Relaxed point defects in AsSb3S4Br3Cl (P1)

Each is one defect in a periodic cell, named by the atoms that it adds and removes. Nearby atoms may have rearranged, and its site needn't be the most stable one. Unless it was free, the lattice is the bulk crystal's, which may come from another functional.

One interstitial Br atom (As4Br13Cl4S16Sb12, charge -3), loosely relaxed in r2SCAN+rVV10:
49
Lattice="-8.1009 -7.921 -0.0059 -8.4396 7.9275 -0.0062 0.1959 -7.8732 -9.6376" pbc="T T T"
S -9.453 -7.97 -9.257
S -1.049 -7.967 -9.331
S -9.385 -12.08 -9.238
S -9.567 -3.866 -9.244
As -6.818 -7.877 -8.953
As -7.38 0.043 -8.502
As -7.303 -11.827 -8.361
As -7.462 -3.955 -8.388
Br -12.072 -10.021 -8.128
Br -12.175 -6.027 -8.131
Br -4.027 -10.028 -7.993
Br -4.076 -5.991 -7.94
Cl -8.191 -10.173 -6.731
Cl -8.372 -5.738 -6.749
Cl -8.455 -1.9 -6.668
Cl -8.491 1.763 -6.657
Sb -11.012 -7.957 -6.423
Sb -2.81 -4.087 -6.311
Sb -11.099 -3.941 -6.32
Sb -11.241 -0.06 -6.254
S -13.52 -4.124 -5.459
S -5.277 -0.122 -5.532
S -5.202 -8.043 -5.42
S -5.225 -4.027 -5.447
S -10.753 -5.895 -4.669
S -2.534 -2.143 -4.665
S -2.55 -6.046 -4.482
S -10.92 -2.024 -4.482
Sb -13.088 -6.03 -3.805
Sb -4.86 -2.101 -3.79
Sb -4.929 -6.062 -3.706
Sb -13.295 -2.084 -3.705
Br -7.604 -8.003 -3.215
Br -7.829 -3.984 -3.188
Br -8.049 3.833 -3.204
Br -8.105 -0.07 -3.01
Br -2.869 -0.097 -2.536
Br -12.143 -4.097 -1.814
Br -3.845 -4.021 -1.809
Br -12.311 -0.099 -1.837
Sb -8.92 -6.03 -1.421
Sb -9.199 5.84 -1.418
Sb -9.337 -2.051 -1.239
Sb -9.433 1.86 -1.238
Br -5.045 -0.024 -0.75
S -6.714 -6.056 -0.291
S -7.042 -2.29 -0.294
S -7.135 2.191 -0.315
S -6.993 5.904 -0.297

One interstitial Br atom (As4Br13Cl4S16Sb12, charge +2, atomic moments summing to 0.7 μB), loosely relaxed in r2SCAN+rVV10:
49
Lattice="-8.1009 -7.921 -0.0059 -8.4396 7.9275 -0.0062 0.1959 -7.8732 -9.6376" pbc="T T T"
S -9.287 -11.908 -9.274
S -9.355 -8.031 -9.324
S -9.503 -3.925 -9.33
S -1.054 -7.926 -9.19
As -7.132 -7.963 -8.999
As -15.371 -7.811 -8.701
As -7.487 -3.605 -8.35
As -7.299 -11.864 -8.159
Br -12.282 -9.914 -8.021
Br -3.967 -9.838 -7.983
Br -12.372 -6.051 -8.016
Br -3.92 -6.095 -8.015
Cl -8.782 -5.685 -6.949
Cl -8.317 2.251 -6.758
Cl -8.025 -10.236 -6.736
Cl -8.26 -2.216 -6.733
Sb -11.229 -7.898 -6.312
Sb -2.815 -7.889 -6.349
Br -6.789 -6.973 -6.081
Sb -11.306 -3.997 -6.14
Sb -2.97 -3.913 -6.128
S -5.462 -0.102 -5.369
S -13.656 -4.084 -5.261
S -5.315 -4.005 -5.294
S -5.044 -8.113 -5.18
S -10.902 -5.977 -4.443
S -2.497 -5.892 -4.435
S -10.985 -2.074 -4.397
S -2.644 -1.981 -4.427
Sb -4.988 -2.054 -3.627
Sb -5.128 1.768 -3.601
Sb -4.751 -5.98 -3.419
Sb -13.246 -2.315 -3.385
Br -8.23 -0.064 -3.33
Br -7.924 -8.061 -3.13
Br -7.928 -4.082 -3.145
Br -8.144 3.936 -3.078
Br -3.902 -0.052 -1.718
Br -12.155 -0.011 -1.686
Br -12.217 -4.052 -1.601
Br -3.93 -4.043 -1.64
Sb -9.164 -2.116 -1.469
Sb -9.257 1.907 -1.451
Sb -9.094 -6.047 -1.378
Sb -1.028 -1.992 -1.392
S -6.84 -1.933 -0.595
S -6.932 1.777 -0.568
S -6.772 -6.125 -0.474
S -7.128 5.983 -0.371

One interstitial Cl atom (As4Br12Cl5S16Sb12, charge +1), relaxed in r2SCAN+rVV10:
49
Lattice="-8.1009 -7.921 -0.0059 -8.4396 7.9275 -0.0062 0.1959 -7.8732 -9.6376" pbc="T T T"
S -9.299 -7.633 -9.251
S -9.486 -3.952 -9.251
S -8.277 -12.607 -9.219
S -1.222 -8.03 -9.222
Cl -10.009 -10.748 -8.85
As -7.135 -7.292 -8.497
As -7.329 -3.546 -8.49
As -6.531 -11.182 -8.45
As -7.586 0.093 -8.307
Br -4.087 -6.071 -8.055
Br -3.887 -9.975 -8.021
Br -12.357 -6.047 -8.01
Br -4.738 -2.058 -7.761
Cl -7.617 -10.123 -6.823
Cl -8.081 -6.021 -6.786
Cl -8.313 -2.245 -6.727
Cl -8.359 1.443 -6.605
Sb -11.34 -7.999 -6.259
Sb -2.9 -7.917 -6.203
Sb -11.209 -4.019 -6.202
Sb -3.167 -4.015 -6.182
S -5.229 -8.051 -5.309
S -5.455 -4.17 -5.264
S -13.543 -4.068 -5.344
S -5.502 -0.064 -5.274
S -10.844 -6.08 -4.481
S -2.743 -2.083 -4.457
S -10.866 -2.039 -4.475
S -2.614 -5.961 -4.439
Sb -4.952 -6.073 -3.581
Sb -13.175 -2.114 -3.566
Sb -5.09 1.894 -3.583
Sb -5.048 -2.085 -3.544
Br -7.956 -8.032 -3.252
Br -8.139 3.95 -3.306
Br -7.988 -4.248 -3.202
Br -8.064 0.008 -3.174
Br -11.984 -4.086 -1.789
Sb -9.179 -6.11 -1.727
Br -3.976 -4.014 -1.666
Br -12.118 -0.147 -1.656
Br -3.965 -0.114 -1.739
Sb -9.227 2.115 -1.495
Sb -1.058 -2.043 -1.296
Sb -9.262 -1.71 -1.224
S -6.847 -1.816 -0.47
S -6.921 2.128 -0.499
S -7.148 5.905 -0.483
S -6.989 -6.101 -0.264

One interstitial Cl atom (As4Br12Cl5S16Sb12, charge +3), loosely relaxed in r2SCAN+rVV10:
49
Lattice="-8.1009 -7.921 -0.0059 -8.4396 7.9275 -0.0062 0.1959 -7.8732 -9.6376" pbc="T T T"
S -1.165 -8.05 -9.355
S -8.102 -12.413 -9.276
S -9.504 -3.995 -9.258
S -9.288 -7.936 -9.199
As -6.137 -11.122 -8.651
As -7.293 -3.665 -8.649
As -7.209 -7.354 -8.449
As -7.535 0.091 -8.381
Br -3.755 -9.868 -8.062
Br -12.484 -10.03 -7.996
Br -12.285 -5.999 -8.01
Br -4.058 -5.747 -8.029
Cl -7.1 -10.017 -7
Cl -8.272 -2.004 -6.957
Cl -9.544 -11.48 -6.913
Cl -8.174 -6.035 -6.799
Cl -8.262 1.427 -6.764
Sb -11.307 -7.94 -6.24
Sb -11.176 -4.017 -6.173
Sb -2.934 -7.879 -6.117
Sb -3.598 -3.941 -6.145
S -13.531 -4.063 -5.357
S -5.275 -7.951 -5.309
S -5.523 -0.03 -5.328
S -5.823 -3.994 -5.204
S -10.843 -6.026 -4.478
S -2.79 -5.73 -4.497
S -2.933 -2.151 -4.493
S -10.93 -1.931 -4.454
Sb -13.198 -5.981 -3.619
Sb -13.249 -2.098 -3.579
Sb -5.084 -6.06 -3.509
Sb -5.22 -1.999 -3.53
Br -8.058 -8.023 -3.333
Br -8.142 -3.993 -3.254
Br -8.288 3.744 -3.3
Br -8.239 -0.19 -3.142
Br -12.045 -3.961 -1.786
Br -3.842 -0.024 -1.782
Br -4.05 -3.987 -1.672
Br -12.326 0.027 -1.724
Sb -9.288 -6.37 -1.641
Sb -9.456 5.668 -1.454
Sb -9.411 1.902 -1.358
Sb -8.922 -2.089 -1.311
S -6.602 -1.651 -0.589
S -7.115 5.747 -0.634
S -7.033 -5.944 -0.477
S -7.055 2.059 -0.511

One interstitial Cl atom (As4Br12Cl5S16Sb12, charge -1), loosely relaxed in r2SCAN+rVV10:
49
Lattice="-8.1009 -7.921 -0.0059 -8.4396 7.9275 -0.0062 0.1959 -7.8732 -9.6376" pbc="T T T"
S -6.847 -9.912 -9.493
S -1.066 -8.023 -9.315
S -9.408 -3.821 -9.344
S -9.452 -7.628 -9.16
S -9.332 -12.117 -9.146
As -15.452 -7.741 -8.575
As -7.222 -3.567 -8.65
As -7.233 -11.877 -8.291
Br -12.276 -10.075 -8.216
As -7.435 -7.266 -8.166
Br -3.874 -10.031 -8.062
Br -4.109 -6.123 -8.08
Br -12.408 -5.858 -8.108
Cl -8.122 -5.468 -6.852
Cl -8.199 -2.08 -6.889
Cl -8.283 1.447 -6.791
Cl -8.195 -11.297 -6.274
Sb -11.22 -7.993 -6.294
Sb -2.853 -7.985 -6.254
Sb -11.225 -4.007 -6.32
Sb -3.09 -4.014 -6.337
Cl -8.541 -8.373 -6.192
S -5.19 -8.06 -5.389
S -13.523 -4.062 -5.394
S -5.418 -4.078 -5.378
S -5.553 -0.126 -5.345
S -2.724 -2.031 -4.568
S -10.795 -6.096 -4.547
S -2.528 -5.973 -4.539
S -10.835 -2.03 -4.511
Sb -13.129 -6.096 -3.679
Sb -13.165 -2.105 -3.656
Sb -5.061 -2.082 -3.701
Sb -4.848 -6.054 -3.643
Br -8.038 3.848 -3.21
Br -7.762 -7.938 -3.149
Br -7.994 -3.908 -2.947
Br -8.006 -0.239 -2.889
Br -12.036 -4.069 -1.822
Br -3.84 -4.047 -1.797
Br -3.986 -0.103 -1.761
Br -12.154 -0.048 -1.789
Sb -0.87 -1.966 -1.522
Sb -9.109 -6.007 -1.359
Sb -9.251 2.082 -1.376
Sb -9.182 -1.962 -1.062
S -7.005 5.935 -0.629
S -6.806 -6.079 -0.453
S -6.987 2.079 -0.401

One interstitial Cl atom (As4Br12Cl5S16Sb12, charge -3), relaxed in r2SCAN+rVV10:
49
Lattice="-8.1009 -7.921 -0.0059 -8.4396 7.9275 -0.0062 0.1959 -7.8732 -9.6376" pbc="T T T"
S -9.267 -12.127 -9.215
S -1.124 -7.985 -9.243
S -9.489 -3.82 -9.212
S -9.155 -7.827 -9.11
As -6.953 -7.491 -8.634
As -7.403 0.077 -8.541
As -7.113 -11.948 -8.429
As -7.419 -3.67 -8.273
Br -12.184 -10.174 -8.158
Br -12.316 -5.853 -8.105
Br -3.952 -10.002 -7.974
Br -4.013 -6.066 -8.035
Cl -8.274 -5.15 -6.677
Cl -8.401 1.698 -6.739
Cl -8.017 -10.773 -6.643
Cl -8.556 -1.757 -6.569
Sb -2.992 -4.055 -6.305
Sb -11.237 -4.041 -6.287
Sb -11.057 -8.007 -6.194
Sb -11.198 -0.122 -6.143
Cl -8.646 -7.996 -5.96
S -5.32 -4.119 -5.397
S -5.169 -8.08 -5.326
S -13.58 -4.068 -5.349
S -5.583 -0.14 -5.317
S -10.894 -6.076 -4.475
S -2.733 -2.028 -4.476
S -2.513 -6.016 -4.445
S -10.894 -2.052 -4.414
Sb -5.1 -2.065 -3.694
Sb -5.155 1.806 -3.684
Sb -4.849 -6.072 -3.601
Sb -13.233 -2.115 -3.592
Br -7.919 -4.247 -3.219
Br -8.115 3.892 -3.161
Br -7.723 -8.031 -3.073
Br -8.066 -0.079 -2.899
Br -12.063 -4.101 -1.781
Br -3.825 -4.071 -1.767
Br -4.063 -0.136 -1.731
Br -12.136 -0.046 -1.706
Sb -9.054 -6.077 -1.443
Sb -9.321 5.906 -1.373
Sb -9.27 1.952 -1.231
Sb -9.167 -2.127 -1.131
S -6.785 -6.18 -0.461
S -7.056 6.004 -0.445
S -6.892 -2.331 -0.286
S -6.96 2.254 -0.256

One interstitial Cl atom (As4Br12Cl5S16Sb12, charge +2, atomic moments summing to 0.7 μB), loosely relaxed in r2SCAN+rVV10:
49
Lattice="-8.1009 -7.921 -0.0059 -8.4396 7.9275 -0.0062 0.1959 -7.8732 -9.6376" pbc="T T T"
S -9.512 -3.958 -9.274
S -8.14 -12.655 -9.222
S -1.225 -8.051 -9.244
S -9.328 -7.649 -9.2
Cl -9.957 -10.835 -8.747
As -7.343 -3.604 -8.566
As -6.412 -11.168 -8.457
As -7.167 -7.291 -8.47
As -7.597 -0.015 -8.3
Br -4.072 -6.024 -8.063
Br -3.878 -9.928 -8.003
Br -12.364 -6.02 -7.987
Br -4.741 -2.046 -7.762
Cl -7.526 -10.147 -6.84
Cl -8.094 -6.007 -6.776
Cl -8.334 -2.194 -6.777
Cl -8.368 1.371 -6.615
Sb -11.366 -7.962 -6.235
Sb -2.882 -7.894 -6.182
Sb -11.197 -4.002 -6.179
Sb -3.273 -3.986 -6.211
S -5.232 -8.015 -5.315
S -13.54 -4.063 -5.33
S -5.537 -4.145 -5.259
S -5.537 -0.054 -5.263
S -10.837 -6.071 -4.474
S -2.609 -5.899 -4.455
S -2.75 -2.084 -4.48
S -10.853 -1.998 -4.466
Sb -4.946 -6.059 -3.606
Sb -13.169 -2.088 -3.574
Sb -5.085 1.92 -3.577
Sb -5.06 -2.066 -3.527
Br -7.965 -8.05 -3.291
Br -8.168 3.884 -3.31
Br -8.011 -4.22 -3.19
Br -8.103 -0.044 -3.127
Br -11.984 -4.055 -1.803
Br -3.967 -0.118 -1.754
Sb -9.118 -6.123 -1.694
Br -3.976 -3.99 -1.673
Br -12.126 -0.119 -1.68
Sb -9.269 2.09 -1.5
Sb -1.069 -2.045 -1.338
Sb -9.261 -1.741 -1.14
S -6.834 -1.785 -0.467
S -6.957 2.135 -0.496
S -7.154 5.875 -0.527
S -6.922 -6.168 -0.302

One interstitial Cl atom (As4Br12Cl5S16Sb12, charge -2, atomic moments summing to 0.6 μB), loosely relaxed in r2SCAN+rVV10:
49
Lattice="-8.1009 -7.921 -0.0059 -8.4396 7.9275 -0.0062 0.1959 -7.8732 -9.6376" pbc="T T T"
S -1.085 -7.989 -9.256
S -9.29 -12.135 -9.174
S -9.256 -7.766 -9.15
S -9.494 -3.857 -9.245
As -15.444 -7.804 -8.587
As -7.133 -7.389 -8.443
As -7.158 -11.958 -8.34
As -7.426 -3.661 -8.279
Br -12.214 -10.13 -8.167
Br -12.361 -5.863 -8.09
Br -3.945 -9.991 -7.997
Br -4.076 -6.101 -8.04
Cl -8.295 -1.931 -6.754
Cl -8.352 1.569 -6.742
Cl -8.335 -5.144 -6.593
Cl -8.105 -11.009 -6.462
Sb -11.234 -4.042 -6.297
Sb -3.037 -4.019 -6.304
Sb -11.067 -8.001 -6.239
Sb -11.287 -0.078 -6.195
Cl -8.573 -8.134 -6.055
S -5.362 -4.088 -5.381
S -5.189 -8.067 -5.331
S -13.554 -4.076 -5.343
S -5.538 -0.129 -5.334
S -10.839 -6.084 -4.506
S -2.53 -5.994 -4.476
S -10.842 -2.035 -4.454
S -2.709 -2.018 -4.516
Sb -5.07 -2.059 -3.695
Sb -5.094 1.799 -3.675
Sb -4.846 -6.049 -3.594
Sb -13.162 -2.13 -3.604
Br -8.075 3.871 -3.167
Br -7.746 -8.004 -3.08
Br -7.984 -4.054 -3.112
Br -8.031 -0.139 -2.915
Br -12.028 -4.08 -1.789
Br -3.84 -4.055 -1.77
Br -4.021 -0.125 -1.726
Br -12.143 -0.036 -1.729
Sb -9.075 -6.053 -1.412
Sb -0.872 -2.01 -1.387
Sb -9.256 1.996 -1.322
Sb -9.149 -2.083 -1.094
S -6.787 -6.124 -0.472
S -7.052 5.957 -0.446
S -6.974 2.181 -0.336
S -6.931 -2.259 -0.103

Sb in place of one S atom (As4Br12Cl4S15Sb13, charge +1), relaxed in r2SCAN+rVV10:
48
Lattice="-8.1009 -7.921 -0.0059 -8.4396 7.9275 -0.0062 0.1959 -7.8732 -9.6376" pbc="T T T"
S -9.322 -11.982 -9.167
S -1.074 -7.907 -9.222
S -9.402 -8.045 -9.083
S -9.417 -3.801 -9.147
As -15.484 -7.522 -8.475
As -7.267 -3.437 -8.485
As -7.206 -11.675 -8.291
As -7.279 -7.934 -8.244
Br -4.274 -6.002 -8.186
Br -4.005 -10.048 -8.066
Br -12.221 -6.034 -8.106
Br -12.287 -10.008 -8.046
Cl -8.108 -6.122 -6.864
Cl -8.008 -2.184 -6.732
Cl -8.324 1.692 -6.716
Cl -8.142 -10.452 -6.541
Sb -11.157 -7.979 -6.298
Sb -11.231 -4.001 -6.314
Sb -2.98 -7.98 -6.249
Sb -3.039 -4.03 -6.248
S -5.297 -8.045 -5.377
S -13.547 -4.097 -5.41
S -5.368 -4.121 -5.362
S -5.385 -0.085 -5.399
S -10.708 -5.998 -4.568
S -2.58 -6.044 -4.487
S -2.641 -2.134 -4.526
S -10.869 -1.959 -4.543
Sb -13.041 -6.036 -3.765
Sb -4.916 -6.071 -3.626
Sb -4.962 -2.152 -3.637
Sb -13.195 -2.053 -3.607
Br -7.896 -8.039 -3.226
Br -7.946 -4.061 -3.132
Br -8.197 3.779 -3.095
Br -7.762 -0.002 -2.734
Br -12.033 -3.968 -1.799
Br -3.917 -4.027 -1.772
Br -3.765 -0.196 -1.824
Br -12.217 -0.137 -1.769
Sb -9.075 -5.908 -1.408
Sb -0.909 -1.864 -1.389
Sb -9.283 -2.025 -1.131
Sb -9.346 2.184 -1.146
Sb -6.546 1.457 -0.646
S -7.025 5.976 -0.465
S -6.792 -5.993 -0.418
S -6.957 -2.136 -0.2

Sb in place of one S atom (As4Br12Cl4S15Sb13, charge +3), relaxed in r2SCAN+rVV10:
48
Lattice="-8.1009 -7.921 -0.0059 -8.4396 7.9275 -0.0062 0.1959 -7.8732 -9.6376" pbc="T T T"
S -0.98 -7.952 -9.172
S -9.443 -7.896 -9.217
S -9.227 -11.801 -9.139
As -6.264 -4.114 -9.029
As -7.25 -7.661 -8.755
As -7.098 -11.326 -8.392
As -15.383 -7.451 -8.44
Br -3.949 -10.025 -8.064
Br -12.159 -9.99 -7.954
Br -12.32 -6.111 -7.963
Br -3.966 -6.134 -8.025
Sb -8.688 -3.933 -7.996
Cl -8.189 1.783 -6.81
Cl -7.958 -10.085 -6.722
Cl -8.323 -5.84 -6.541
Cl -8.232 -2.19 -6.432
Sb -2.997 -8.157 -6.314
Sb -11.186 -7.957 -6.174
Sb -2.999 -3.965 -6.217
Sb -11.386 -4.11 -6.048
S -5.312 -8.068 -5.343
S -13.722 -4.141 -5.303
S -5.33 -4.133 -5.349
S -5.427 -0.175 -5.282
S -2.631 -6.091 -4.43
S -10.888 -6.016 -4.362
S -11.005 -2.109 -4.428
S -2.639 -2.101 -4.422
Sb -4.987 -6.084 -3.63
Sb -13.327 -2.136 -3.583
Sb -4.951 -2.127 -3.577
Sb -5.124 1.798 -3.519
Br -8.356 3.711 -3.434
Br -8.277 -0.034 -3.265
Br -7.997 -8.186 -3.116
Br -7.972 -4.021 -3.042
Sb -9.788 1.908 -2.161
Br -3.761 -4.163 -1.657
Br -12.088 -4.071 -1.724
Br -12.223 -0.141 -1.697
Br -3.925 -0.131 -1.716
Sb -9.066 -5.798 -1.273
Sb -0.909 -1.867 -1.297
Sb -9.43 -1.918 -1.232
S -7.214 1.941 -0.669
S -6.994 5.617 -0.598
S -6.747 -5.968 -0.417
S -6.971 -1.764 -0.437

Sb in place of one S atom (As4Br12Cl4S15Sb13, charge +5), loosely relaxed in r2SCAN+rVV10:
48
Lattice="-8.1009 -7.921 -0.0059 -8.4396 7.9275 -0.0062 0.1959 -7.8732 -9.6376" pbc="T T T"
S -9.217 -11.958 -9.15
S -9.347 -4.037 -9.183
S -9.355 -7.998 -9.106
S -1.061 -7.881 -9.118
As -7.006 -11.834 -8.624
As -15.515 -7.516 -8.31
As -7.352 -3.494 -8.305
Br -4.451 -6.005 -8.152
Br -12.212 -6.035 -8.122
Br -12.196 -10.063 -8.021
Br -3.862 -9.969 -8.009
As -7.497 -8.099 -7.889
Cl -8.183 -2.165 -6.627
Cl -8.256 1.736 -6.641
Cl -8.068 -9.807 -6.515
Cl -8.233 -6.421 -6.522
Sb -11.204 -4.057 -6.381
Sb -11.115 -7.899 -6.325
Sb -2.969 -3.783 -6.212
Sb -11.255 -0.238 -6.167
S -13.621 -4.046 -5.58
S -5.467 -0.152 -5.547
S -5.219 -7.997 -5.368
S -5.336 -4.1 -5.383
S -10.9 -6.024 -4.5
S -10.91 -2.062 -4.467
S -2.68 -1.999 -4.443
S -2.583 -6.035 -4.348
Sb -13.317 -6.029 -4.126
Sb -5.08 -2.155 -3.753
Sb -13.304 -1.95 -3.686
Sb -4.986 -6.042 -3.57
Br -7.975 -4.158 -3.214
Br -8.263 3.756 -3.139
Br -7.794 -8.006 -3.03
Br -8.047 0.124 -2.881
Sb -9.907 2.025 -2.03
Br -3.805 -4.079 -1.706
Br -12.34 -0.141 -1.715
Br -12.063 -4.078 -1.595
Sb -9.017 -5.974 -1.477
Br -4.028 -0.042 -1.546
Sb -9.175 -2.012 -1.113
Sb -9.373 5.911 -1.09
Sb -5.548 1.93 -0.949
S -6.819 -2.213 -0.388
S -6.753 -5.918 -0.341
S -7.026 5.866 -0.305

Sb in place of one S atom (As4Br12Cl4S15Sb13, charge +7), loosely relaxed in r2SCAN+rVV10:
48
Lattice="-8.1009 -7.921 -0.0059 -8.4396 7.9275 -0.0062 0.1959 -7.8732 -9.6376" pbc="T T T"
S -9.207 -11.728 -9.172
S -9.185 -8.102 -9.228
S -1.105 -7.868 -9.156
S -9.352 -3.985 -9.19
As -7.023 -11.957 -8.513
As -7.331 -3.412 -8.338
As -7.434 0.352 -8.3
Br -12.204 -10.039 -8.102
Br -12.162 -6.002 -8.135
Br -4.498 -6.037 -8.136
Br -3.742 -9.965 -7.951
As -7.408 -8.142 -7.782
Cl -8.209 -2.049 -6.702
Cl -8.295 1.717 -6.653
Cl -8.268 -6.422 -6.625
Cl -8.06 -9.803 -6.426
Sb -11.111 -7.924 -6.346
Sb -11.181 -4.064 -6.349
Sb -3.091 -3.788 -6.288
Sb -11.216 -0.219 -6.065
S -13.617 -4.057 -5.602
S -5.479 -0.17 -5.631
S -5.223 -8.001 -5.375
S -5.445 -4.07 -5.416
S -10.925 -6.092 -4.493
S -2.695 -2.031 -4.509
S -10.956 -2.073 -4.395
S -2.613 -6.003 -4.321
Sb -13.344 -6.053 -4.148
Sb -5.107 -2.101 -3.878
Sb -13.359 -2.015 -3.716
Sb -5.007 -6.118 -3.579
Br -7.912 -7.821 -3.089
Br -8.179 -3.815 -3.12
Br -8.298 3.681 -3.092
Br -8.114 -0.206 -2.96
Sb -10.087 2.126 -1.925
Br -12.44 -0.105 -1.728
Br -12.11 -4.092 -1.622
Br -3.722 -4.108 -1.644
Br -4.019 -0.012 -1.557
Sb -9.107 -6.092 -1.391
Sb -8.559 -2.026 -1.094
Sb -9.389 5.869 -1.148
Sb -5.57 1.93 -0.918
S -7.045 5.944 -0.354
S -6.79 -5.906 -0.321
S -6.398 -2.351 -0.178

Sb in place of one S atom (As4Br12Cl4S15Sb13, charge -1), loosely relaxed in r2SCAN+rVV10:
48
Lattice="-8.1009 -7.921 -0.0059 -8.4396 7.9275 -0.0062 0.1959 -7.8732 -9.6376" pbc="T T T"
S -9.237 -11.927 -9.211
S -9.317 -7.892 -9.175
S -1.125 -7.927 -9.246
S -9.375 -3.968 -9.17
As -7.159 -3.726 -8.585
As -7.143 -11.566 -8.384
As -7.484 0.244 -8.361
As -7.229 -7.609 -8.25
Br -12.19 -10.071 -8.076
Br -3.998 -6.072 -8.054
Br -12.238 -6.034 -8.072
Br -3.9 -10.049 -8.026
Cl -8.14 -6.133 -6.652
Cl -8.361 1.768 -6.719
Cl -8.09 -10.316 -6.641
Cl -8.635 -1.757 -6.604
Sb -11.165 -7.987 -6.252
Sb -11.181 -4.002 -6.251
Sb -2.975 -4.065 -6.246
Sb -11.198 -0.148 -6.204
S -5.199 -8.09 -5.386
S -13.54 -4.112 -5.408
S -5.32 -4.138 -5.385
S -5.406 -0.122 -5.417
S -10.754 -6.061 -4.508
S -2.664 -2.09 -4.492
S -2.542 -6.055 -4.444
S -10.937 -2.056 -4.443
Sb -13.099 -6.083 -3.685
Sb -4.89 -6.134 -3.659
Sb -4.999 -2.157 -3.645
Sb -13.297 -2.1 -3.649
Br -7.901 -8.09 -3.183
Br -8.225 3.905 -3.216
Br -7.928 -4.031 -3.129
Br -7.999 -0.16 -3.109
Br -11.988 -4.051 -1.833
Br -3.934 -4.02 -1.763
Br -12.256 -0.164 -1.757
Br -3.906 -0.151 -1.791
Sb -9.33 5.891 -1.373
Sb -9.037 -5.975 -1.316
Sb -9.131 -1.947 -1.302
Sb -9.403 2.01 -1.28
Sb -6.673 2.032 -0.532
S -7.033 5.894 -0.434
S -6.778 -6.11 -0.346
S -6.868 -2.027 -0.279

Sb in place of one S atom (As4Br12Cl4S15Sb13, charge +2, atomic moments summing to 0.6 μB), loosely relaxed in r2SCAN+rVV10:
48
Lattice="-8.1009 -7.921 -0.0059 -8.4396 7.9275 -0.0062 0.1959 -7.8732 -9.6376" pbc="T T T"
S -9.33 -11.925 -9.169
S -1.076 -7.868 -9.168
S -9.457 -8.07 -9.115
S -9.344 -3.829 -9.064
As -15.479 -7.449 -8.435
As -7.178 -3.361 -8.396
As -7.201 -11.648 -8.33
As -7.393 -7.919 -8.282
Br -4.354 -5.987 -8.266
Br -4.032 -10.114 -8.074
Br -12.301 -9.998 -8.051
Br -12.213 -6.066 -8.101
Cl -8.111 -6.248 -6.813
Cl -8.002 -2.116 -6.697
Cl -8.328 1.794 -6.716
Cl -8.094 -10.322 -6.579
Sb -11.15 -8 -6.294
Sb -11.271 -4.003 -6.328
Sb -3.066 -4.042 -6.254
Sb -3.021 -7.982 -6.245
S -5.341 -8.051 -5.388
S -13.577 -4.151 -5.396
S -5.391 -4.108 -5.378
S -5.377 -0.121 -5.376
S -10.682 -6.047 -4.572
S -10.91 -1.955 -4.556
S -2.594 -6.054 -4.508
S -2.617 -2.161 -4.538
Sb -13.003 -6.06 -3.784
Sb -4.926 -6.071 -3.636
Sb -4.94 -2.183 -3.641
Sb -13.231 -2.057 -3.608
Br -7.926 -8.042 -3.159
Br -7.976 -4.065 -3.143
Br -8.181 3.782 -3.04
Br -7.785 -0.018 -2.809
Br -3.822 -4.103 -1.797
Br -12.042 -3.96 -1.807
Br -3.751 -0.249 -1.795
Br -12.243 -0.125 -1.806
Sb -9.093 -5.905 -1.387
Sb -0.912 -1.843 -1.293
Sb -9.259 -2.069 -1.226
Sb -9.236 2.212 -1.095
Sb -6.413 1.392 -0.749
S -6.802 -5.94 -0.406
S -7.021 6.033 -0.4
S -6.948 -2.132 -0.266

Sb in place of one S atom (As4Br12Cl4S15Sb13, charge +4, atomic moments summing to 0.7 μB), loosely relaxed in r2SCAN+rVV10:
48
Lattice="-8.1009 -7.921 -0.0059 -8.4396 7.9275 -0.0062 0.1959 -7.8732 -9.6376" pbc="T T T"
S -0.95 -8 -9.177
S -9.395 -7.855 -9.176
S -9.222 -11.787 -9.129
As -6.375 -4.152 -9.07
As -7.196 -7.679 -8.761
As -7.097 -11.327 -8.376
As -15.369 -7.45 -8.439
Br -3.897 -10.074 -8.082
Br -12.184 -9.991 -7.975
Br -12.28 -6.051 -7.976
Br -3.96 -6.142 -8.039
Sb -8.845 -3.986 -7.776
Cl -8.202 1.771 -6.821
Cl -7.954 -10.083 -6.713
Sb -3 -8.153 -6.354
Cl -8.208 -5.837 -6.403
Cl -8.185 -2.196 -6.384
Sb -11.204 -7.978 -6.185
Sb -2.994 -3.943 -6.24
Sb -11.438 -4.118 -6.027
S -5.306 -8.094 -5.359
S -5.324 -4.12 -5.359
S -13.755 -4.139 -5.281
S -5.437 -0.149 -5.285
S -2.645 -6.097 -4.468
S -10.878 -5.988 -4.373
S -10.987 -2.146 -4.443
S -2.644 -2.08 -4.441
Sb -5.005 -6.074 -3.656
Sb -13.316 -2.116 -3.577
Sb -4.961 -2.122 -3.588
Sb -5.12 1.792 -3.496
Br -8.369 3.71 -3.493
Br -8.287 -0.038 -3.268
Br -7.989 -8.194 -3.134
Br -7.977 -4.001 -3.011
Sb -9.835 1.928 -2.243
Br -3.779 -4.163 -1.701
Br -12.123 -4.083 -1.669
Br -12.19 -0.13 -1.718
Br -3.896 -0.13 -1.73
Sb -9.059 -5.781 -1.254
Sb -0.899 -1.871 -1.338
Sb -9.424 -1.883 -1.21
S -7.21 1.949 -0.707
S -6.993 5.586 -0.614
S -6.74 -5.962 -0.414
S -6.954 -1.755 -0.436
